Relaxed crystal structures

CeBr3 (P63/m), relaxed in r2SCAN+U:
{"group": "P6_3/m", "cell": {"a": 8.084, "c": 4.43}, "sites": [["Ce", "2c", "1/3", "2/3", 0.25], ["Br", "6h", 0.389, 0.0885, 0.25]]}

Rb2CeBr5 (Pnma), relaxed in r2SCAN+U:
{"group": "Pnma", "cell": {"a": 13.765, "b": 9.449, "c": 8.676}, "sites": [["Rb", "8d", 0.6703, 0.4929, 0.564], ["Ce", "4c", 0.505, 0.25, 0.0723], ["Br", "4c", 0.0089, 0.25, 0.0815], ["Br", "4c", 0.7968, 0.25, 0.3459], ["Br", "4c", 0.6828, 0.25, 0.8838], ["Br", "8d", 0.5716, 0.5447, 0.1692]]}

Cs2LiCeBr6 (Fm-3m), relaxed in r2SCAN+U:
{"group": "Fm-3m", "cell": {"a": 11.276}, "sites": [["Cs", "8c", 0.25, 0.25, 0.25], ["Li", "4b", 0.5, 0.5, 0.5], ["Ce", "4a", 0, 0, 0], ["Br", "24e", 0.2567, 0, 0]]}

CsCe3Br10 (Fm-3m), relaxed in r2SCAN+U:
{"group": "Fm-3m", "cell": {"a": 15.451}, "sites": [["Cs", "8c", 0.25, 0.25, 0.25], ["Ce", "24e", 0.2393, 0, 0], ["Br", "32f", 0.115, 0.115, 0.115], ["Br", "48i", 0.5, 0.1686, 0.1686]]}

Ce2ThBr10 (I4/mmm), relaxed in r2SCAN+U:
{"group": "I4/mmm", "cell": {"a": 10.795, "c": 15.29}, "sites": [["Th", "4e", 0, 0, 0.2366], ["Ce", "8h", 0.2395, 0.2395, 0], ["Br", "16n", 0, 0.2327, 0.1187], ["Br", "8j", 0.165, 0.5, 0], ["Br", "16m", 0.1651, 0.1651, 0.3286]]}

CeThBr7 (R3m), relaxed in r2SCAN+U:
{"group": "R3m", "cell": {"a": 10.683, "c": 26.964}, "sites": [["Th", "9b", 0.1707, -0.1707, 0.0803], ["Ce", "9b", -0.157, 0.157, -0.0808], ["Br", "3a", 0, 0, 0.1118], ["Br", "3a", 0, 0, -0.1215], ["Br", "9b", -0.1523, 0.1523, 0.0361], ["Br", "9b", 0.1576, -0.1576, -0.0413], ["Br", "9b", -0.1131, 0.1131, 0.6005], ["Br", "9b", 0.1227, -0.1227, 0.3725], ["Br", "18c", 0.6576, -0.0045, 0.492], ["Br", "3a", 0, 0, 0.4675]]}

La6GaBr7 (Fm-3m), relaxed in r2SCAN+U:
{"group": "Fm-3m", "cell": {"a": 12.341}, "sites": [["Ga", "4a", 0, 0, 0], ["La", "24e", 0.2349, 0, 0], ["Br", "24d", 0, 0.25, 0.25], ["Br", "4b", 0.5, 0.5, 0.5]]}

La3Br7 (Im-3m), relaxed in r2SCAN+U:
{"group": "Im-3m", "cell": {"a": 10.781}, "sites": [["La", "12e", 0.3304, 0, 0], ["Br", "12d", 0.25, 0, 0.5], ["Br", "16f", 0.1628, 0.1628, 0.1628]]}

La2ThI2Br5 (I4/mmm), relaxed in r2SCAN+U:
{"group": "I4/mmm", "cell": {"a": 11.122, "c": 10.552}, "sites": [["Th", "4e", 0, 0, 0.3268], ["La", "8i", 0.3323, 0, 0], ["I", "8j", 0.2512, 0.5, 0], ["Br", "4d", 0, 0.5, 0.25], ["Br", "16m", 0.159, 0.159, 0.1675]]}

LaCe2I2Br5 (I4/mmm), relaxed in r2SCAN+U:
{"group": "I4/mmm", "cell": {"a": 11.172, "c": 10.781}, "sites": [["La", "4e", 0, 0, 0.3192], ["Ce", "8i", 0.3252, 0, 0], ["I", "8j", 0.249, 0.5, 0], ["Br", "4d", 0, 0.5, 0.25], ["Br", "16m", 0.161, 0.161, 0.1637]]}

LaCe2I2Br5 (I4/mmm), relaxed in HSE06:
{"group": "I4/mmm", "cell": {"a": 10.941, "c": 10.91}, "sites": [["La", "4e", 0, 0, 0.3262], ["Ce", "8i", 0.325, 0, 0], ["I", "8j", 0.2471, 0.5, 0], ["Br", "4d", 0, 0.5, 0.25], ["Br", "16m", 0.1627, 0.1627, 0.1594]]}

La2CeTe2Br5 (I4/mmm), relaxed in r2SCAN+U:
{"group": "I4/mmm", "cell": {"a": 10.821, "c": 11.074}, "sites": [["Ce", "4e", 0, 0, 0.3265], ["La", "8i", 0.3182, 0, 0], ["Te", "8j", 0.244, 0.5, 0], ["Br", "4d", 0, 0.5, 0.25], ["Br", "16m", 0.1618, 0.1618, 0.1631]]}

CePr2I2Br5 (I4/mmm), relaxed in r2SCAN+U:
{"group": "I4/mmm", "cell": {"a": 10.974, "c": 10.849}, "sites": [["Ce", "4e", 0, 0, 0.3202], ["Pr", "8i", 0.3266, 0, 0], ["I", "8j", 0.2445, 0.5, 0], ["Br", "4d", 0, 0.5, 0.25], ["Br", "16m", 0.1629, 0.1629, 0.1603]]}

CeIBr2 (Cmcm), relaxed in r2SCAN+U:
{"group": "Cmcm", "cell": {"a": 4.287, "b": 13.925, "c": 9.362}, "sites": [["Ce", "4c", 0, 0.2413, 0.25], ["I", "4c", 0, 0.5735, 0.25], ["Br", "8f", 0, 0.1582, 0.5688]]}

CsLaCe2Br10 (I4/mmm), relaxed in r2SCAN+U:
{"group": "I4/mmm", "cell": {"a": 10.944, "c": 15.5}, "sites": [["Cs", "4d", 0, 0.5, 0.25], ["La", "4e", 0, 0, 0.2389], ["Ce", "8h", 0.2395, 0.2395, 0], ["Br", "16n", 0, 0.2305, 0.1146], ["Br", "8j", 0.1624, 0.5, 0], ["Br", "16m", 0.1692, 0.1692, 0.3321]]}
